Relaxed structures: R-3m PdCoO2(0001) on Pm-3m NbO(100)

15 cells of PdCoO2(0001) on 6 of NbO(100), with [1-210] along [010]; the film is strained by +3.5% and −0.4% in the plane and −0.4% along its normal. The learned potential PET-MAD placed the film on the substrate, for up to three pairs of terminations. DFT then relaxed up to 6 Å on each side of the interface, with the rest of the substrate held and the rest of the film rigid, and the same atoms of each slab alone.

The interface (30 Co, 54 Nb, 114 O and 30 Pd atoms), relaxed in r2SCAN+rVV10:
228
Lattice="-8.4168 0 0 -4.2084 -12.6252 0 0 0 35.84" pbc="T T F"
O -10.529 -12.619 6.782
O -6.321 -12.619 6.782
O -8.424 -10.515 6.783
O -4.215 -10.515 6.783
O -10.529 -8.411 6.782
O -6.321 -8.411 6.782
O -8.424 -6.307 6.783
O -4.215 -6.307 6.783
O -6.321 -4.203 6.782
O -2.112 -4.203 6.782
O -8.424 -2.099 6.783
O -4.215 -2.099 6.783
Nb -10.522 -10.509 6.912
Nb -6.314 -10.509 6.912
Nb -6.314 -6.301 6.912
Nb -2.105 -6.301 6.912
Nb -6.314 -2.092 6.912
Nb -2.105 -2.092 6.912
Nb -8.422 -10.515 8.804
Nb -4.213 -10.515 8.804
Nb -10.524 -8.424 8.805
Nb -6.315 -8.424 8.805
Nb -8.422 -6.306 8.804
Nb -4.213 -6.306 8.804
Nb -6.315 -4.215 8.805
Nb -2.107 -4.215 8.805
Nb -8.422 -2.098 8.804
Nb -4.213 -2.098 8.804
Nb -6.315 -0.007 8.805
Nb -2.107 -0.007 8.805
O -8.421 -12.619 8.974
O -4.212 -12.619 8.974
O -8.421 -8.411 8.974
O -4.212 -8.411 8.974
O -8.421 -4.202 8.974
O -4.212 -4.202 8.974
O -10.532 -12.618 10.998
O -6.324 -12.618 10.998
O -8.422 -10.518 10.999
O -4.213 -10.518 10.999
O -10.532 -8.41 10.998
O -6.324 -8.41 10.998
O -8.422 -6.31 10.999
O -4.213 -6.31 10.999
O -6.324 -4.202 10.998
O -2.115 -4.202 10.998
O -8.422 -2.102 10.999
O -4.213 -2.102 10.999
Nb -10.524 -10.516 11.07
Nb -6.316 -10.516 11.07
Nb -6.316 -6.307 11.07
Nb -2.107 -6.307 11.07
Nb -6.316 -2.099 11.07
Nb -2.107 -2.099 11.07
Nb -2.11 -4.201 13.05
Nb -10.529 -12.613 13.105
Nb -6.32 -12.605 13.061
Nb -8.426 -10.521 13.114
Nb -4.214 -10.517 13.115
Nb -10.524 -8.431 13.063
Nb -6.314 -8.419 13.105
Nb -8.4 -6.31 13.094
Nb -4.237 -6.311 13.093
O -8.418 -4.206 13.14
Nb -6.319 -4.208 13.11
O -4.219 -4.205 13.14
Nb -8.406 -2.104 13.083
Nb -4.233 -2.101 13.084
O -8.427 -12.621 13.153
O -4.212 -12.621 13.155
O -8.416 -8.417 13.153
O -4.215 -8.416 13.154
O -10.527 -8.403 15.137
O -2.111 -4.209 15.102
O -2.11 -0.013 15.14
O -8.422 -10.523 15.243
O -4.214 -10.522 15.244
O -8.412 -6.309 15.179
O -4.226 -6.31 15.179
O -8.412 -2.096 15.167
O -4.225 -2.098 15.167
Nb -2.11 -2.107 15.244
Nb -10.526 -10.527 15.304
Nb -6.318 -10.512 15.298
O -6.316 -8.415 15.282
Nb -6.318 -6.299 15.318
Nb -2.11 -6.317 15.259
O -6.319 -4.203 15.254
Nb -6.319 -2.106 15.337
O -6.321 -0.001 15.294
O -8.454 -8.393 17.058
O -4.182 -8.389 17.063
O -8.468 -4.215 17.053
O -4.172 -4.21 17.051
O -4.183 -0.034 17.082
O -0.044 -0.035 17.087
Nb -6.323 -12.537 17.21
Nb -10.526 -8.521 17.208
Nb -2.112 -4.215 17.184
Nb -8.503 -2.119 17.248
Nb -4.13 -2.118 17.249
Nb -8.46 -6.313 17.268
Nb -4.178 -6.31 17.268
Nb -10.53 -12.612 17.409
Nb -8.417 -10.515 17.358
Nb -4.219 -10.512 17.358
Nb -6.318 -8.409 17.407
Nb -6.322 -4.176 17.446
O -6.319 -11.888 19.147
O -11.833 -11.652 19.093
O -9.221 -11.655 19.095
O -7.7 -9.381 19.115
O -4.938 -9.382 19.116
O -10.529 -9.17 19.141
O -6.318 -6.911 19.103
O -6.319 -1.543 19.114
O -9.084 -6.699 19.155
O -3.553 -6.697 19.155
O -7.576 -4.215 19.235
O -5.063 -4.215 19.235
O -2.111 -4.246 19.184
O -3.557 -1.729 19.161
O -0.663 -1.731 19.161
Co -7.708 -10.975 20.207
Co -4.929 -10.976 20.207
Co -10.527 -10.846 20.195
Co -6.319 -8.473 20.237
Co -9.098 -8.395 20.181
Co -3.54 -8.394 20.181
Co -7.681 -5.895 20.206
Co -4.957 -5.894 20.205
Co -2.11 -5.882 20.19
Co -9.095 -3.375 20.192
Co -3.543 -3.374 20.192
Co -2.11 -0.882 20.191
Co -7.72 -0.797 20.194
Co -4.918 -0.796 20.193
Co -6.319 -3.332 20.281
O -10.527 -12.524 21.112
O -6.319 -10.157 21.144
O -9.096 -10.054 21.122
O -3.541 -10.055 21.123
O -7.705 -7.58 21.125
O -4.934 -7.579 21.125
O -10.528 -7.546 21.108
O -9.102 -5.037 21.123
O -3.536 -5.036 21.123
O -2.111 -2.553 21.11
O -7.733 -2.455 21.139
O -4.905 -2.454 21.138
O -3.502 -0.004 21.125
O -0.718 -0.005 21.125
O -6.319 -5.047 21.175
Pd -10.528 -12.567 23.129
Pd -9.119 -10.075 23.134
Pd -6.319 -10.134 23.144
Pd -3.52 -10.076 23.134
Pd -10.529 -7.552 23.126
Pd -7.717 -7.577 23.135
Pd -4.924 -7.577 23.135
Pd -9.115 -5.038 23.132
Pd -3.525 -5.038 23.132
Pd -7.726 -2.486 23.141
Pd -4.913 -2.486 23.14
Pd -2.112 -2.544 23.128
Pd -3.51 -0.003 23.138
Pd -0.711 -0.003 23.138
Pd -6.32 -5.046 23.155
O -10.528 -12.623 25.128
O -7.723 -12.623 25.128
O -4.917 -12.623 25.128
O -9.125 -10.098 25.128
O -6.32 -10.098 25.128
O -3.514 -10.098 25.128
O -10.528 -7.573 25.128
O -7.723 -7.573 25.128
O -4.917 -7.573 25.128
O -9.125 -5.048 25.128
O -6.32 -5.048 25.128
O -3.514 -5.048 25.128
O -7.723 -2.523 25.128
O -4.917 -2.523 25.128
O -2.111 -2.523 25.128
Co -11.932 -11.765 26.067
Co -9.126 -11.765 26.067
Co -6.321 -11.765 26.067
Co -10.529 -9.24 26.067
Co -7.723 -9.24 26.067
Co -4.918 -9.24 26.067
Co -9.126 -6.715 26.067
Co -6.321 -6.715 26.067
Co -3.515 -6.715 26.067
Co -7.723 -4.19 26.067
Co -4.918 -4.19 26.067
Co -2.112 -4.19 26.067
Co -6.321 -1.665 26.067
Co -3.515 -1.665 26.067
Co -0.709 -1.665 26.067
O -10.529 -10.909 26.99
O -7.724 -10.909 26.99
O -4.918 -10.909 26.99
O -9.126 -8.384 26.99
O -6.321 -8.384 26.99
O -3.515 -8.384 26.99
O -7.723 -5.859 26.99
O -4.918 -5.859 26.99
O -2.112 -5.859 26.99
O -9.126 -3.334 26.99
O -6.321 -3.334 26.99
O -3.515 -3.334 26.99
O -7.724 -0.809 26.99
O -4.918 -0.809 26.99
O -2.112 -0.809 26.99
Pd -10.518 -10.907 29.043
Pd -7.712 -10.907 29.043
Pd -4.907 -10.907 29.043
Pd -9.115 -8.382 29.043
Pd -6.309 -8.382 29.043
Pd -3.504 -8.382 29.043
Pd -7.712 -5.856 29.043
Pd -4.907 -5.856 29.043
Pd -2.101 -5.856 29.043
Pd -9.115 -3.332 29.043
Pd -6.309 -3.332 29.043
Pd -3.504 -3.332 29.043
Pd -7.712 -0.806 29.043
Pd -4.907 -0.806 29.043
Pd -2.101 -0.806 29.043

The strained slab of R-3m PdCoO2(0001) alone (30 Co, 60 O and 30 Pd atoms), relaxed in r2SCAN+rVV10:
120
Lattice="-8.4168 0 0 -4.2084 -12.6252 0 0 0 23.04" pbc="T T F"
O -11.924 -11.774 6.653
O -9.118 -11.774 6.653
O -6.312 -11.774 6.653
O -10.521 -9.249 6.652
O -7.715 -9.249 6.652
O -4.909 -9.249 6.652
O -9.118 -6.724 6.653
O -6.312 -6.724 6.652
O -3.507 -6.724 6.653
O -7.715 -4.199 6.653
O -4.91 -4.199 6.653
O -2.104 -4.199 6.653
O -6.312 -1.674 6.652
O -3.507 -1.674 6.652
O -0.701 -1.674 6.652
Co -10.521 -10.925 7.519
Co -7.715 -10.924 7.519
Co -4.91 -10.924 7.519
Co -9.118 -8.4 7.519
Co -6.312 -8.4 7.519
Co -3.506 -8.4 7.519
Co -7.715 -5.875 7.52
Co -4.909 -5.875 7.519
Co -2.104 -5.875 7.519
Co -9.118 -3.349 7.519
Co -6.312 -3.349 7.519
Co -3.507 -3.349 7.519
Co -7.715 -0.825 7.519
Co -4.909 -0.825 7.519
Co -2.104 -0.825 7.52
O -10.52 -12.591 8.483
O -7.715 -12.591 8.483
O -4.909 -12.591 8.483
O -9.118 -10.066 8.484
O -6.312 -10.066 8.484
O -3.507 -10.066 8.484
O -10.521 -7.541 8.484
O -7.715 -7.541 8.484
O -4.909 -7.541 8.484
O -9.118 -5.016 8.483
O -6.312 -5.016 8.483
O -3.506 -5.016 8.483
O -7.715 -2.491 8.484
O -4.909 -2.491 8.484
O -2.104 -2.491 8.484
Pd -10.52 -12.604 10.458
Pd -7.714 -12.604 10.458
Pd -4.908 -12.604 10.458
Pd -9.117 -10.079 10.458
Pd -6.311 -10.079 10.458
Pd -3.506 -10.079 10.458
Pd -10.52 -7.554 10.458
Pd -7.714 -7.554 10.458
Pd -4.908 -7.554 10.458
Pd -9.117 -5.029 10.458
Pd -6.311 -5.029 10.458
Pd -3.506 -5.029 10.458
Pd -7.714 -2.504 10.458
Pd -4.908 -2.504 10.458
Pd -2.103 -2.504 10.458
O -10.519 -12.612 12.457
O -7.713 -12.612 12.457
O -4.908 -12.612 12.457
O -9.116 -10.087 12.457
O -6.311 -10.087 12.457
O -3.505 -10.087 12.457
O -10.519 -7.562 12.457
O -7.713 -7.562 12.457
O -4.908 -7.562 12.457
O -9.116 -5.037 12.457
O -6.311 -5.037 12.457
O -3.505 -5.037 12.457
O -7.713 -2.512 12.457
O -4.908 -2.512 12.457
O -2.102 -2.512 12.457
Co -11.923 -11.754 13.395
Co -9.117 -11.754 13.395
Co -6.311 -11.754 13.395
Co -10.52 -9.229 13.395
Co -7.714 -9.229 13.395
Co -4.909 -9.229 13.395
Co -9.117 -6.704 13.395
Co -6.311 -6.704 13.395
Co -3.506 -6.704 13.395
Co -7.714 -4.179 13.395
Co -4.909 -4.179 13.395
Co -2.103 -4.179 13.395
Co -6.311 -1.654 13.395
Co -3.506 -1.654 13.395
Co -0.7 -1.654 13.395
O -10.52 -10.898 14.318
O -7.714 -10.898 14.318
O -4.909 -10.898 14.318
O -9.117 -8.373 14.318
O -6.311 -8.373 14.318
O -3.506 -8.373 14.318
O -7.714 -5.848 14.318
O -4.909 -5.848 14.318
O -2.103 -5.848 14.318
O -9.117 -3.323 14.318
O -6.312 -3.323 14.318
O -3.506 -3.323 14.318
O -7.714 -0.798 14.318
O -4.909 -0.798 14.318
O -2.103 -0.798 14.318
Pd -10.509 -10.896 16.371
Pd -7.703 -10.896 16.371
Pd -4.897 -10.896 16.371
Pd -9.106 -8.37 16.371
Pd -6.3 -8.37 16.371
Pd -3.495 -8.37 16.371
Pd -7.703 -5.845 16.371
Pd -4.897 -5.845 16.371
Pd -2.092 -5.845 16.371
Pd -9.106 -3.32 16.371
Pd -6.3 -3.32 16.371
Pd -3.495 -3.32 16.371
Pd -7.703 -0.795 16.371
Pd -4.897 -0.795 16.371
Pd -2.092 -0.795 16.371

The interface (30 Co, 54 Nb, 114 O and 30 Pd atoms), relaxed in r2SCAN+rVV10:
228
Lattice="-8.4168 0 0 -4.2084 -12.6252 0 0 0 35.84" pbc="T T F"
O -10.529 -12.619 6.637
O -6.321 -12.619 6.637
O -8.424 -10.515 6.639
O -4.215 -10.515 6.639
O -10.529 -8.411 6.637
O -6.321 -8.411 6.637
O -8.424 -6.307 6.639
O -4.215 -6.307 6.639
O -6.321 -4.203 6.637
O -2.112 -4.203 6.637
O -8.424 -2.099 6.639
O -4.215 -2.099 6.639
Nb -10.522 -10.509 6.767
Nb -6.314 -10.509 6.767
Nb -6.314 -6.301 6.767
Nb -2.105 -6.301 6.767
Nb -6.314 -2.092 6.767
Nb -2.105 -2.092 6.767
Nb -8.422 -10.515 8.66
Nb -4.213 -10.515 8.66
Nb -10.524 -8.424 8.66
Nb -6.315 -8.424 8.66
Nb -8.422 -6.306 8.66
Nb -4.213 -6.306 8.66
Nb -6.315 -4.215 8.66
Nb -2.107 -4.215 8.66
Nb -8.422 -2.098 8.66
Nb -4.213 -2.098 8.66
Nb -6.315 -0.007 8.66
Nb -2.107 -0.007 8.66
O -8.421 -12.619 8.829
O -4.212 -12.619 8.829
O -8.421 -8.411 8.829
O -4.212 -8.411 8.829
O -8.421 -4.202 8.829
O -4.212 -4.202 8.829
O -10.532 -12.618 10.853
O -6.324 -12.618 10.853
Nb -10.524 -10.516 10.926
O -8.422 -10.518 10.854
Nb -6.316 -10.516 10.926
O -4.213 -10.518 10.854
O -10.532 -8.41 10.853
O -6.324 -8.41 10.853
O -8.422 -6.31 10.854
Nb -6.316 -6.307 10.926
O -4.213 -6.31 10.854
Nb -2.107 -6.307 10.926
O -6.324 -4.202 10.853
O -2.115 -4.202 10.853
O -8.422 -2.102 10.854
Nb -6.316 -2.099 10.926
O -4.213 -2.102 10.854
Nb -2.107 -2.099 10.926
Nb -10.527 -8.421 12.949
Nb -6.318 -8.43 12.94
Nb -8.422 -6.305 12.936
Nb -4.217 -6.309 12.94
Nb -6.317 -4.187 12.939
Nb -2.111 -4.202 12.947
Nb -10.527 -12.606 12.957
O -8.421 -12.62 12.991
O -4.213 -12.618 12.992
Nb -8.42 -10.522 12.975
Nb -4.214 -10.516 12.967
O -8.424 -8.416 12.97
O -4.216 -8.416 12.964
O -8.421 -4.2 12.965
O -4.214 -4.202 12.972
Nb -8.419 -2.097 12.972
Nb -4.219 -2.093 12.976
Nb -2.108 -0.009 12.955
O -10.52 -12.596 15.043
O -10.574 -8.395 15.032
O -6.304 -8.415 15.032
O -8.421 -6.303 14.987
Nb -6.318 -6.308 14.997
O -4.22 -6.347 15.02
Nb -2.112 -6.313 15.009
O -6.315 -4.2 15.027
O -2.1 -4.223 15.014
O -2.104 -0.01 15.044
Nb -10.529 -10.481 15.102
O -8.425 -10.498 15.056
Nb -6.322 -10.53 15.087
O -4.217 -10.478 15.068
O -8.415 -2.122 15.058
Nb -6.312 -2.08 15.087
O -4.207 -2.115 15.061
Nb -2.102 -2.126 15.089
O -8.457 -8.364 16.724
O -8.399 -12.594 16.833
O -8.437 -4.254 16.836
O -4.177 -4.221 16.784
O -8.401 -0.019 16.805
Nb -8.318 -6.317 17.12
Nb -4.303 -6.264 17.139
Nb -10.485 -12.509 17.18
Nb -4.288 -10.578 17.209
Nb -8.37 -10.434 17.224
Nb -6.37 -8.389 17.172
O -4.241 -8.415 17.184
Nb -10.501 -8.3 17.186
Nb -2.1 -4.34 17.157
Nb -6.3 -4.202 17.163
Nb -8.357 -2.138 17.22
Nb -4.271 -2.113 17.221
Nb -2.092 -0.095 17.184
Pd -6.249 -6.203 19.205
Pd -6.119 -11.23 19.319
Pd -9.045 -11.416 19.443
Pd -11.723 -11.343 19.421
Pd -7.479 -8.883 19.421
Pd -4.622 -8.67 19.387
Pd -9.132 -6.272 19.408
Pd -3.327 -6.013 19.394
Pd -7.58 -3.555 19.419
Pd -4.891 -3.575 19.41
Pd -1.985 -3.54 19.438
Pd -6.21 -1.205 19.375
Pd -3.341 -1.142 19.426
Pd -0.678 -1.118 19.432
Pd -10.191 -8.97 19.451
O -6.197 -11.266 21.531
O -4.784 -8.743 21.494
O -6.199 -6.217 21.493
O -3.387 -6.219 21.548
O -11.801 -11.277 21.564
O -8.991 -11.284 21.586
O -10.399 -8.749 21.574
O -7.608 -8.742 21.559
O -8.998 -6.224 21.564
O -7.609 -3.706 21.568
O -4.781 -3.703 21.566
O -1.984 -3.696 21.584
O -6.195 -1.181 21.558
O -3.399 -1.168 21.577
O -0.569 -1.165 21.578
Co -10.402 -10.415 22.514
Co -7.59 -10.414 22.504
Co -4.792 -10.416 22.482
Co -8.997 -7.889 22.512
Co -6.195 -7.882 22.466
Co -3.39 -7.888 22.486
Co -7.592 -5.374 22.491
Co -4.795 -5.374 22.486
Co -1.985 -5.367 22.51
Co -8.998 -2.842 22.519
Co -6.194 -2.85 22.499
Co -3.389 -2.843 22.517
Co -7.594 -0.316 22.512
Co -4.791 -0.319 22.518
Co -1.984 -0.308 22.5
O -7.589 -12.082 23.447
O -4.794 -12.071 23.442
O -8.995 -9.558 23.449
O -3.398 -9.554 23.437
O -6.184 -9.547 23.428
O -10.413 -7.038 23.445
O -7.58 -7.037 23.437
O -4.797 -7.038 23.425
O -8.993 -4.517 23.449
O -6.192 -4.519 23.436
O -3.396 -4.518 23.446
O -7.589 -1.986 23.447
O -4.798 -1.991 23.447
O -10.403 -12.084 23.451
O -1.985 -1.976 23.451
Pd -10.4 -12.09 25.431
Pd -7.594 -12.09 25.431
Pd -4.789 -12.09 25.431
Pd -8.997 -9.565 25.431
Pd -6.191 -9.565 25.431
Pd -3.386 -9.565 25.431
Pd -10.4 -7.04 25.431
Pd -7.594 -7.04 25.431
Pd -4.789 -7.04 25.431
Pd -8.997 -4.515 25.431
Pd -6.191 -4.515 25.431
Pd -3.386 -4.515 25.431
Pd -7.594 -1.99 25.431
Pd -4.789 -1.99 25.431
Pd -1.983 -1.99 25.431
O -10.398 -12.095 27.398
O -7.592 -12.095 27.398
O -4.786 -12.095 27.398
O -8.995 -9.569 27.398
O -6.189 -9.569 27.398
O -3.384 -9.569 27.398
O -10.398 -7.044 27.398
O -7.592 -7.044 27.398
O -4.786 -7.044 27.398
O -8.995 -4.519 27.398
O -6.189 -4.519 27.398
O -3.384 -4.519 27.398
O -7.592 -1.994 27.398
O -4.786 -1.994 27.398
O -1.981 -1.994 27.398
Co -11.801 -11.235 28.364
Co -8.995 -11.235 28.364
Co -6.19 -11.235 28.364
Co -10.398 -8.71 28.364
Co -7.593 -8.71 28.364
Co -4.787 -8.71 28.364
Co -8.995 -6.185 28.364
Co -6.19 -6.185 28.364
Co -3.384 -6.185 28.364
Co -7.593 -3.66 28.364
Co -4.787 -3.66 28.364
Co -1.982 -3.66 28.364
Co -6.19 -1.135 28.364
Co -3.384 -1.135 28.364
Co -0.579 -1.135 28.364
O -10.399 -10.384 29.213
O -7.593 -10.384 29.213
O -4.787 -10.384 29.213
O -8.996 -7.859 29.213
O -6.19 -7.859 29.213
O -3.385 -7.859 29.213
O -7.593 -5.334 29.213
O -4.787 -5.334 29.213
O -1.982 -5.334 29.213
O -8.996 -2.809 29.213
O -6.19 -2.809 29.213
O -3.385 -2.809 29.213
O -7.593 -0.284 29.213
O -4.787 -0.284 29.213
O -1.982 -0.284 29.213

The strained slab of R-3m PdCoO2(0001) alone (30 Co, 60 O and 30 Pd atoms), relaxed in r2SCAN+rVV10:
120
Lattice="-8.4168 0 0 -4.2084 -12.6252 0 0 0 23.04" pbc="T T F"
Pd -11.792 -11.261 6.668
Pd -8.987 -11.261 6.668
Pd -6.181 -11.26 6.668
Pd -10.39 -8.736 6.668
Pd -7.584 -8.735 6.668
Pd -4.778 -8.735 6.668
Pd -8.987 -6.21 6.668
Pd -6.181 -6.21 6.668
Pd -3.375 -6.21 6.668
Pd -7.584 -3.686 6.668
Pd -4.778 -3.685 6.668
Pd -1.973 -3.685 6.668
Pd -6.181 -1.161 6.668
Pd -3.375 -1.16 6.668
Pd -0.57 -1.16 6.668
O -11.797 -11.288 8.705
O -8.991 -11.288 8.705
O -6.186 -11.288 8.705
O -10.394 -8.763 8.705
O -7.588 -8.763 8.705
O -4.783 -8.764 8.705
O -8.991 -6.238 8.705
O -6.186 -6.238 8.705
O -3.38 -6.238 8.705
O -7.588 -3.713 8.705
O -4.783 -3.713 8.705
O -1.977 -3.713 8.705
O -6.186 -1.188 8.705
O -3.38 -1.188 8.705
O -0.575 -1.188 8.705
Co -10.394 -10.433 9.645
Co -7.588 -10.432 9.645
Co -4.783 -10.433 9.645
Co -8.991 -7.907 9.645
Co -6.186 -7.907 9.645
Co -3.38 -7.907 9.645
Co -7.589 -5.382 9.645
Co -4.783 -5.382 9.645
Co -1.977 -5.383 9.645
Co -8.991 -2.857 9.645
Co -6.186 -2.857 9.645
Co -3.38 -2.857 9.645
Co -7.588 -0.332 9.645
Co -4.783 -0.332 9.645
Co -1.977 -0.332 9.645
O -10.394 -12.101 10.59
O -7.589 -12.101 10.59
O -4.783 -12.101 10.59
O -8.992 -9.576 10.59
O -6.186 -9.576 10.59
O -3.38 -9.575 10.59
O -10.394 -7.051 10.59
O -7.589 -7.051 10.59
O -4.783 -7.051 10.59
O -8.992 -4.526 10.59
O -6.186 -4.526 10.59
O -3.38 -4.526 10.59
O -7.589 -2.001 10.59
O -4.783 -2.001 10.59
O -1.977 -2.001 10.59
Pd -10.393 -12.106 12.587
Pd -7.587 -12.106 12.587
Pd -4.782 -12.106 12.587
Pd -8.99 -9.581 12.587
Pd -6.185 -9.581 12.587
Pd -3.379 -9.581 12.587
Pd -10.393 -7.056 12.587
Pd -7.587 -7.056 12.587
Pd -4.782 -7.056 12.587
Pd -8.99 -4.53 12.587
Pd -6.185 -4.53 12.587
Pd -3.379 -4.53 12.587
Pd -7.587 -2.005 12.587
Pd -4.782 -2.005 12.587
Pd -1.976 -2.005 12.587
O -10.391 -12.11 14.553
O -7.585 -12.11 14.553
O -4.78 -12.11 14.553
O -8.988 -9.585 14.553
O -6.182 -9.585 14.553
O -3.377 -9.585 14.553
O -10.391 -7.06 14.553
O -7.585 -7.06 14.553
O -4.78 -7.06 14.553
O -8.988 -4.535 14.553
O -6.182 -4.535 14.553
O -3.377 -4.535 14.553
O -7.585 -2.01 14.553
O -4.78 -2.01 14.553
O -1.974 -2.01 14.553
Co -11.794 -11.251 15.52
Co -8.989 -11.251 15.52
Co -6.183 -11.251 15.52
Co -10.392 -8.726 15.52
Co -7.586 -8.726 15.52
Co -4.78 -8.726 15.52
Co -8.989 -6.201 15.52
Co -6.183 -6.201 15.52
Co -3.377 -6.201 15.52
Co -7.586 -3.676 15.52
Co -4.78 -3.676 15.52
Co -1.975 -3.676 15.52
Co -6.183 -1.151 15.52
Co -3.377 -1.151 15.52
Co -0.572 -1.151 15.52
O -10.392 -10.4 16.369
O -7.586 -10.4 16.369
O -4.781 -10.4 16.369
O -8.989 -7.875 16.369
O -6.184 -7.875 16.369
O -3.378 -7.875 16.369
O -7.586 -5.35 16.369
O -4.781 -5.35 16.369
O -1.975 -5.35 16.369
O -8.989 -2.825 16.369
O -6.184 -2.825 16.369
O -3.378 -2.825 16.369
O -7.586 -0.3 16.369
O -4.781 -0.3 16.369
O -1.975 -0.3 16.369
